Relaxed crystal structures

NbRu3 (Pm-3m), relaxed in PBEsol:
{"group": "Pm-3m", "cell": {"a": 3.851}, "sites": [["Nb", "1a", 0, 0, 0], ["Ru", "3c", 0, 0.5, 0.5]]}
